Relaxed structures from a DFT study of SiH3Br adsorbed on Si-terminated C49-TiSi2(021) (axes a < c < b)

They can include metastable forms and reference structures, such as a clean host or a free molecule. Learned potentials proposed many of the starting structures, and made any amorphous part.

A slab (BrH3Si61Ti30), relaxed in rev-vdW-DF2 with the first 50 atoms held:
95
Lattice="11.7086 0 0 -1.6479 11.592 0 0 0 25" pbc="T T F"
Si 1.822 2.099 6
Si 10.859 4.418 6
Si 8.188 6.736 6
Si 5.517 9.055 6
Si 2.845 11.373 6
Si 8.806 2.053 6.371
Si 6.135 4.371 6.371
Si 3.464 6.689 6.371
Si 0.793 9.008 6.371
Si 9.83 11.326 6.371
Ti 7.108 0.096 7.026
Ti 4.437 2.414 7.026
Ti 1.766 4.732 7.026
Ti -0.906 7.051 7.026
Ti 8.132 9.369 7.026
Ti 11.299 2.226 7.299
Ti 8.627 4.544 7.299
Ti 5.956 6.863 7.299
Ti 3.285 9.181 7.299
Ti 0.614 11.499 7.299
Si 9.6 0.269 7.954
Si 6.929 2.587 7.954
Si 4.258 4.906 7.954
Si 1.586 7.224 7.954
Si -1.085 9.543 7.954
Si 4.876 0.222 8.325
Si 2.205 2.541 8.325
Si -0.466 4.859 8.325
Si 8.571 7.177 8.325
Si 5.9 9.496 8.325
Si 0.732 0.844 9.162
Si 9.77 3.162 9.162
Si 7.098 5.481 9.162
Si 4.427 7.799 9.162
Si 1.756 10.117 9.162
Si 7.717 0.797 9.533
Si 5.045 3.115 9.533
Si 2.374 5.434 9.533
Si -0.297 7.752 9.533
Si 8.74 10.07 9.533
Ti 3.347 1.158 10.188
Ti 0.676 3.477 10.188
Ti 9.713 5.795 10.188
Ti 7.042 8.114 10.188
Ti 4.371 10.432 10.188
Ti 10.209 0.97 10.46
Ti 7.538 3.289 10.46
Ti 4.866 5.607 10.46
Ti 2.195 7.926 10.46
Ti -0.476 10.244 10.46
Si 5.849 1.341 11.135
Si 0.504 5.974 11.136
Si 9.537 8.289 11.133
Si 6.863 10.611 11.134
Si 3.182 3.662 11.153
Si 1.112 1.284 11.483
Si 10.176 3.639 11.508
Si 7.505 5.954 11.513
Si 4.841 8.271 11.514
Si 2.171 10.589 11.507
Si 8.697 1.94 12.315
Si 6.04 4.264 12.328
Si 3.369 6.571 12.325
Si 0.697 8.885 12.319
Si 9.72 11.2 12.329
Si 3.935 1.819 12.839
Si 1.255 4.152 12.848
Si 10.294 6.46 12.806
Si 7.617 8.782 12.803
Si 4.948 11.095 12.819
Ti 11.215 2.168 13.317
Ti 8.581 4.491 13.321
Ti 5.915 6.806 13.337
Ti 3.234 9.128 13.327
Ti 0.564 11.409 13.308
Ti 6.446 2.071 13.603
Ti 1.123 6.681 13.62
Ti 10.15 8.997 13.614
Ti 7.48 11.323 13.615
Ti 3.849 4.375 13.663
Si 1.983 2.281 14.256
Si 8.48 7.076 14.347
Si 4.811 0.107 14.373
Si -0.578 4.767 14.366
Si 5.82 9.393 14.364
Si 8.867 2.152 14.632
Si 3.556 6.827 14.632
Si 0.866 9.104 14.632
Si 9.919 11.426 14.642
Si 6.247 4.436 14.749
H 3.857 4.364 15.627
Si 2.875 3.269 16.144
H 3.747 2.381 16.962
H 1.888 4.024 16.966
Br 6.639 4.858 16.989

A slab (BrH3Si61Ti30), relaxed in rev-vdW-DF2 with the first 50 atoms held:
95
Lattice="11.7086 0 0 -1.6479 11.592 0 0 0 25" pbc="T T F"
Si 1.822 2.099 6
Si 10.859 4.418 6
Si 8.188 6.736 6
Si 5.517 9.055 6
Si 2.845 11.373 6
Si 8.806 2.053 6.371
Si 6.135 4.371 6.371
Si 3.464 6.689 6.371
Si 0.793 9.008 6.371
Si 9.83 11.326 6.371
Ti 7.108 0.096 7.026
Ti 4.437 2.414 7.026
Ti 1.766 4.732 7.026
Ti -0.906 7.051 7.026
Ti 8.132 9.369 7.026
Ti 11.299 2.226 7.299
Ti 8.627 4.544 7.299
Ti 5.956 6.863 7.299
Ti 3.285 9.181 7.299
Ti 0.614 11.499 7.299
Si 9.6 0.269 7.954
Si 6.929 2.587 7.954
Si 4.258 4.906 7.954
Si 1.586 7.224 7.954
Si -1.085 9.543 7.954
Si 4.876 0.222 8.325
Si 2.205 2.541 8.325
Si -0.466 4.859 8.325
Si 8.571 7.177 8.325
Si 5.9 9.496 8.325
Si 0.732 0.844 9.162
Si 9.77 3.162 9.162
Si 7.098 5.481 9.162
Si 4.427 7.799 9.162
Si 1.756 10.117 9.162
Si 7.717 0.797 9.533
Si 5.045 3.115 9.533
Si 2.374 5.434 9.533
Si -0.297 7.752 9.533
Si 8.74 10.07 9.533
Ti 3.347 1.158 10.188
Ti 0.676 3.477 10.188
Ti 9.713 5.795 10.188
Ti 7.042 8.114 10.188
Ti 4.371 10.432 10.188
Ti 10.209 0.97 10.46
Ti 7.538 3.289 10.46
Ti 4.866 5.607 10.46
Ti 2.195 7.926 10.46
Ti -0.476 10.244 10.46
Si 5.847 1.337 11.134
Si 3.172 3.653 11.15
Si 0.501 5.975 11.133
Si 9.537 8.293 11.133
Si 6.866 10.61 11.135
Si 1.143 1.317 11.511
Si 10.187 3.641 11.506
Si 7.503 5.955 11.511
Si 4.839 8.268 11.515
Si 2.174 10.597 11.508
Si 8.717 1.947 12.321
Si 6.025 4.259 12.331
Si 3.368 6.564 12.334
Si 0.702 8.904 12.322
Si 9.736 11.217 12.323
Si 3.942 1.823 12.823
Si 1.249 4.158 12.822
Si 10.29 6.469 12.802
Si 7.62 8.78 12.809
Si 4.953 11.098 12.812
Ti 11.246 2.175 13.331
Ti 8.593 4.491 13.318
Ti 3.237 9.138 13.328
Ti 0.572 11.436 13.328
Ti 5.909 6.806 13.353
Ti 6.474 2.052 13.618
Ti 1.114 6.698 13.611
Ti 10.157 9.004 13.611
Ti 7.487 11.322 13.611
Ti 3.786 4.362 13.691
Si 2.052 2.361 14.275
Si 4.808 0.127 14.374
Si -0.571 4.78 14.357
Si 8.494 7.087 14.365
Si 5.825 9.407 14.37
Si 8.897 2.145 14.638
Si 6.282 4.491 14.633
Si 3.561 6.845 14.64
Si 0.873 9.108 14.64
Si 9.907 11.411 14.641
H 4.076 4.147 15.581
H 1.572 4.577 16.387
Si 3.011 4.365 16.677
H 3.6 5.481 17.476
Br 3.257 2.476 17.864

A slab (BrH3Si61Ti30), relaxed in rev-vdW-DF2 with the first 50 atoms held:
95
Lattice="11.7086 0 0 -1.6479 11.592 0 0 0 25" pbc="T T F"
Si 1.822 2.099 6
Si 10.859 4.418 6
Si 8.188 6.736 6
Si 5.517 9.055 6
Si 2.845 11.373 6
Si 8.806 2.053 6.371
Si 6.135 4.371 6.371
Si 3.464 6.689 6.371
Si 0.793 9.008 6.371
Si 9.83 11.326 6.371
Ti 7.108 0.096 7.026
Ti 4.437 2.414 7.026
Ti 1.766 4.732 7.026
Ti -0.906 7.051 7.026
Ti 8.132 9.369 7.026
Ti 11.299 2.226 7.299
Ti 8.627 4.544 7.299
Ti 5.956 6.863 7.299
Ti 3.285 9.181 7.299
Ti 0.614 11.499 7.299
Si 9.6 0.269 7.954
Si 6.929 2.587 7.954
Si 4.258 4.906 7.954
Si 1.586 7.224 7.954
Si -1.085 9.543 7.954
Si 4.876 0.222 8.325
Si 2.205 2.541 8.325
Si -0.466 4.859 8.325
Si 8.571 7.177 8.325
Si 5.9 9.496 8.325
Si 0.732 0.844 9.162
Si 9.77 3.162 9.162
Si 7.098 5.481 9.162
Si 4.427 7.799 9.162
Si 1.756 10.117 9.162
Si 7.717 0.797 9.533
Si 5.045 3.115 9.533
Si 2.374 5.434 9.533
Si -0.297 7.752 9.533
Si 8.74 10.07 9.533
Ti 3.347 1.158 10.188
Ti 0.676 3.477 10.188
Ti 9.713 5.795 10.188
Ti 7.042 8.114 10.188
Ti 4.371 10.432 10.188
Ti 10.209 0.97 10.46
Ti 7.538 3.289 10.46
Ti 4.866 5.607 10.46
Ti 2.195 7.926 10.46
Ti -0.476 10.244 10.46
Si 5.841 1.335 11.133
Si 3.173 3.658 11.137
Si 9.541 8.298 11.135
Si 6.869 10.607 11.134
Si 0.506 5.984 11.153
Si 1.147 1.313 11.508
Si 10.152 3.6 11.483
Si 7.507 5.958 11.507
Si 4.836 8.275 11.514
Si 2.167 10.587 11.513
Si 8.697 1.925 12.328
Si 6.027 4.259 12.319
Si 3.36 6.578 12.325
Si 0.7 8.898 12.327
Si 9.733 11.202 12.315
Si 3.924 1.826 12.807
Si 1.263 4.145 12.847
Si 10.284 6.471 12.839
Si 7.617 8.778 12.819
Si 4.951 11.095 12.804
Ti 11.254 2.135 13.317
Ti 8.545 4.482 13.308
Ti 5.911 6.804 13.327
Ti 3.234 9.132 13.336
Ti 0.567 11.445 13.321
Ti 6.456 2.041 13.614
Ti 3.785 4.37 13.62
Ti 10.181 8.992 13.603
Ti 7.486 11.317 13.615
Ti 1.119 6.745 13.664
Si 4.789 0.116 14.347
Si 11.018 4.603 14.255
Si 2.13 2.417 14.365
Si 8.468 7.095 14.374
Si 5.809 9.402 14.364
Si 8.893 2.155 14.642
Si 6.221 4.457 14.632
Si 3.587 6.8 14.632
Si 9.92 11.4 14.632
Si 0.842 9.129 14.749
H 1.104 6.751 15.627
Si 0.17 5.614 16.145
H 1.07 4.744 16.953
H -0.831 6.339 16.976
Br 1.194 9.562 16.994

A slab (BrH3Si61Ti30), relaxed in rev-vdW-DF2 with the first 50 atoms held:
95
Lattice="11.7086 0 0 -1.6479 11.592 0 0 0 25" pbc="T T F"
Si 1.822 2.099 6
Si 10.859 4.418 6
Si 8.188 6.736 6
Si 5.517 9.055 6
Si 2.845 11.373 6
Si 8.806 2.053 6.371
Si 6.135 4.371 6.371
Si 3.464 6.689 6.371
Si 0.793 9.008 6.371
Si 9.83 11.326 6.371
Ti 7.108 0.096 7.026
Ti 4.437 2.414 7.026
Ti 1.766 4.732 7.026
Ti -0.906 7.051 7.026
Ti 8.132 9.369 7.026
Ti 11.299 2.226 7.299
Ti 8.627 4.544 7.299
Ti 5.956 6.863 7.299
Ti 3.285 9.181 7.299
Ti 0.614 11.499 7.299
Si 9.6 0.269 7.954
Si 6.929 2.587 7.954
Si 4.258 4.906 7.954
Si 1.586 7.224 7.954
Si -1.085 9.543 7.954
Si 4.876 0.222 8.325
Si 2.205 2.541 8.325
Si -0.466 4.859 8.325
Si 8.571 7.177 8.325
Si 5.9 9.496 8.325
Si 0.732 0.844 9.162
Si 9.77 3.162 9.162
Si 7.098 5.481 9.162
Si 4.427 7.799 9.162
Si 1.756 10.117 9.162
Si 7.717 0.797 9.533
Si 5.045 3.115 9.533
Si 2.374 5.434 9.533
Si -0.297 7.752 9.533
Si 8.74 10.07 9.533
Ti 3.347 1.158 10.188
Ti 0.676 3.477 10.188
Ti 9.713 5.795 10.188
Ti 7.042 8.114 10.188
Ti 4.371 10.432 10.188
Ti 10.209 0.97 10.46
Ti 7.538 3.289 10.46
Ti 4.866 5.607 10.46
Ti 2.195 7.926 10.46
Ti -0.476 10.244 10.46
Si 5.845 1.336 11.133
Si 3.174 3.655 11.133
Si 0.499 5.973 11.149
Si 9.538 8.295 11.134
Si 6.867 10.609 11.134
Si 1.147 1.325 11.506
Si 10.18 3.636 11.511
Si 7.514 5.962 11.508
Si 4.833 8.273 11.515
Si 2.168 10.585 11.511
Si 8.711 1.944 12.323
Si 6.046 4.267 12.322
Si 3.354 6.576 12.334
Si 0.697 8.883 12.331
Si 9.738 11.222 12.321
Si 3.933 1.824 12.802
Si 1.27 4.14 12.821
Si 10.287 6.478 12.822
Si 7.619 8.784 12.812
Si 4.949 11.098 12.809
Ti 11.256 2.167 13.332
Ti 8.571 4.494 13.328
Ti 5.92 6.809 13.329
Ti 0.566 11.458 13.318
Ti 3.235 9.126 13.353
Ti 6.461 2.05 13.611
Ti 3.803 4.364 13.61
Ti 10.158 9.017 13.618
Ti 7.484 11.324 13.61
Ti 1.115 6.681 13.689
Si -0.622 4.683 14.274
Si 4.798 0.133 14.365
Si 2.141 2.425 14.357
Si 8.487 7.096 14.374
Si 5.822 9.409 14.37
Si 8.879 2.14 14.641
Si 6.223 4.464 14.639
Si 3.604 6.807 14.64
Si 0.891 9.169 14.633
Si 9.908 11.429 14.637
H 0.865 6.945 15.573
H 1.644 4.513 16.369
Si 1.229 5.907 16.658
H 2.248 6.643 17.463
Br -0.677 5.88 17.846
